Relaxed structures from a DFT study of AlH2(N(CH3)2) adsorbed on Al/Ni-terminated NiAl(110)

They can include metastable forms and reference structures, such as a clean host or a free molecule. Learned potentials proposed many of the starting structures, and made any amorphous part.

A slab (Al33C2H8NNi32), relaxed in rev-vdW-DF2 with the first 32 atoms held:
76
Lattice="9.9787 0 0 -3.3262 9.408 0 0 0 25" pbc="T T F"
Ni 0 0 6
Al 2.495 0 6
Ni 4.989 0 6
Al 7.484 0 6
Al -0.832 2.352 6
Ni 1.663 2.352 6
Al 4.158 2.352 6
Ni 6.652 2.352 6
Ni -1.663 4.704 6
Al 0.832 4.704 6
Ni 3.326 4.704 6
Al 5.821 4.704 6
Al -2.495 7.056 6
Ni 0 7.056 6
Al 2.495 7.056 6
Ni 4.989 7.056 6
Al 0.832 1.176 8.037
Ni 3.326 1.176 8.037
Al 5.821 1.176 8.037
Ni 8.316 1.176 8.037
Ni 0 3.528 8.037
Al 2.495 3.528 8.037
Ni 4.989 3.528 8.037
Al 7.484 3.528 8.037
Al -0.832 5.88 8.037
Ni 1.663 5.88 8.037
Al 4.158 5.88 8.037
Ni 6.653 5.88 8.037
Ni -1.663 8.232 8.037
Al 0.832 8.232 8.037
Ni 3.326 8.232 8.037
Al 5.821 8.232 8.037
Ni 4.984 0.009 10.023
Al 7.477 0.002 10.046
Ni 1.674 2.351 10.021
Al 4.164 2.364 10.047
Ni 6.655 2.352 10.028
Al 9.144 2.35 10.028
Ni 3.33 4.707 10.03
Ni 4.987 7.04 10.021
Al 2.483 7.06 10.029
Ni -1.653 4.739 10.078
Al 0.838 4.702 10.055
Al 5.823 4.702 10.059
Ni -0.048 7.027 10.127
Al -2.493 7.071 10.073
Ni -3.31 9.398 10.07
Al -0.838 9.392 10.077
Ni 0.004 3.49 11.941
Ni 3.348 1.218 11.955
Ni 8.311 1.196 11.964
Ni 4.979 3.526 11.988
Ni 1.7 5.891 11.952
Ni 6.647 5.926 12.007
Ni 3.289 8.226 11.96
Al 0.828 1.204 12.132
Al 7.467 3.539 12.112
Ni -1.71 8.249 12.132
Al 0.837 8.249 12.099
Al 5.729 8.248 12.09
Al 5.822 1.18 12.166
Al 2.487 3.539 12.169
Al 4.167 5.883 12.169
Al -0.742 5.784 12.414
H -1.628 8.513 13.671
Al 7.411 6.978 14.094
N -0.973 5.912 14.437
H 7.865 4.127 14.694
H 0.317 7.588 14.731
H -0.376 3.956 15.065
C -1.243 4.637 15.134
H 1.045 6.009 15.127
C 0.114 6.6 15.168
H 6.602 7.314 15.431
H -1.465 4.828 16.198
H -0.17 6.744 16.225

A slab (Al33C2H8NNi32), relaxed in rev-vdW-DF2 with the first 32 atoms held:
76
Lattice="9.9787 0 0 -3.3262 9.408 0 0 0 25" pbc="T T F"
Ni 0 0 6
Al 2.495 0 6
Ni 4.989 0 6
Al 7.484 0 6
Al -0.832 2.352 6
Ni 1.663 2.352 6
Al 4.158 2.352 6
Ni 6.652 2.352 6
Ni -1.663 4.704 6
Al 0.832 4.704 6
Ni 3.326 4.704 6
Al 5.821 4.704 6
Al -2.495 7.056 6
Ni 0 7.056 6
Al 2.495 7.056 6
Ni 4.989 7.056 6
Al 0.832 1.176 8.037
Ni 3.326 1.176 8.037
Al 5.821 1.176 8.037
Ni 8.316 1.176 8.037
Ni 0 3.528 8.037
Al 2.495 3.528 8.037
Ni 4.989 3.528 8.037
Al 7.484 3.528 8.037
Al -0.832 5.88 8.037
Ni 1.663 5.88 8.037
Al 4.158 5.88 8.037
Ni 6.653 5.88 8.037
Ni -1.663 8.232 8.037
Al 0.832 8.232 8.037
Ni 3.326 8.232 8.037
Al 5.821 8.232 8.037
Ni 0.004 0.007 10.028
Ni 1.659 2.346 10.028
Al -0.831 2.352 10.041
Al 4.158 2.351 10.037
Ni 6.658 2.358 10.028
Al 5.816 4.707 10.048
Ni 8.312 4.697 10.028
Al -2.494 7.056 10.037
Al -0.826 9.404 10.048
Al 0.835 4.709 10.082
Ni 3.302 4.716 10.065
Ni 0.021 7.037 10.065
Al 2.495 7.055 10.114
Ni 4.97 7.075 10.065
Ni 1.688 9.394 10.066
Al 4.155 9.404 10.08
Ni 3.326 1.192 11.97
Ni 8.344 1.215 11.967
Ni -0.027 3.489 11.967
Ni 4.991 3.511 11.97
Ni 6.67 5.885 11.97
Ni -1.678 8.227 11.971
Al 5.815 1.211 12.136
Al 2.502 3.491 12.137
Al 4.226 5.832 12.1
Al -0.866 5.875 12.137
Al 5.859 8.237 12.136
Al 0.766 8.278 12.101
Al 0.839 1.171 12.178
Al 7.478 3.533 12.178
Ni 1.627 5.826 12.19
Ni 3.367 8.284 12.185
H 1.438 5.524 13.688
H 3.589 8.575 13.679
Al 2.495 7.062 13.996
N 2.492 7.077 15.783
H 3.716 8.793 15.945
H 1.264 5.367 15.977
C 1.785 6.106 16.602
C 3.189 8.069 16.584
H 1.032 6.598 17.247
H 3.937 7.593 17.248
H 2.486 8.631 17.228
H 2.482 5.56 17.266

A slab (Al33C2H8NNi32), relaxed in rev-vdW-DF2 with the first 32 atoms held:
76
Lattice="9.9787 0 0 -3.3262 9.408 0 0 0 25" pbc="T T F"
Ni 0 0 6
Al 2.495 0 6
Ni 4.989 0 6
Al 7.484 0 6
Al -0.832 2.352 6
Ni 1.663 2.352 6
Al 4.158 2.352 6
Ni 6.652 2.352 6
Ni -1.663 4.704 6
Al 0.832 4.704 6
Ni 3.326 4.704 6
Al 5.821 4.704 6
Al -2.495 7.056 6
Ni 0 7.056 6
Al 2.495 7.056 6
Ni 4.989 7.056 6
Al 0.832 1.176 8.037
Ni 3.326 1.176 8.037
Al 5.821 1.176 8.037
Ni 8.316 1.176 8.037
Ni 0 3.528 8.037
Al 2.495 3.528 8.037
Ni 4.989 3.528 8.037
Al 7.484 3.528 8.037
Al -0.832 5.88 8.037
Ni 1.663 5.88 8.037
Al 4.158 5.88 8.037
Ni 6.653 5.88 8.037
Ni -1.663 8.232 8.037
Al 0.832 8.232 8.037
Ni 3.326 8.232 8.037
Al 5.821 8.232 8.037
Ni 9.974 0.009 10.032
Ni 1.669 2.348 10.022
Al -0.823 2.362 10.04
Al 0.841 4.708 10.044
Ni 3.328 4.699 10.018
Al 5.824 4.703 10.049
Al 2.492 7.045 10.041
Ni 4.993 7.049 10.022
Al -2.489 7.061 10.041
Ni -0.001 7.055 10.023
Al -0.828 9.401 10.043
Ni 5.01 0.01 10.069
Al 4.161 2.341 10.051
Ni 6.656 2.335 10.129
Ni 8.315 4.691 10.063
Al 4.153 9.397 10.053
Ni 4.984 3.518 11.937
Ni 3.323 8.184 11.949
Ni 8.384 1.149 11.95
Ni 3.318 1.155 11.961
Ni 0.044 3.536 11.951
Ni 1.676 5.869 11.976
Ni 6.664 5.912 11.954
Ni -1.656 8.226 11.97
Al 4.171 5.861 12.149
Al 0.827 8.212 12.137
Al 0.847 1.168 12.164
Al 2.511 3.516 12.154
Al 7.493 3.572 12.235
Al -0.811 5.887 12.157
Al 5.824 8.234 12.155
Al 5.811 1.144 12.413
H 7.564 3.446 14.004
Al 7.99 1.77 14.207
N 6.114 1.2 14.414
H 3.344 8.555 14.555
H 5.271 3.138 14.669
H 1.678 8.909 15.083
C 2.715 9.292 15.083
H 4.216 1.794 15.179
C 5.26 2.153 15.158
H 8.832 1.607 15.55
H 3.058 9.37 16.13
H 5.618 2.263 16.197
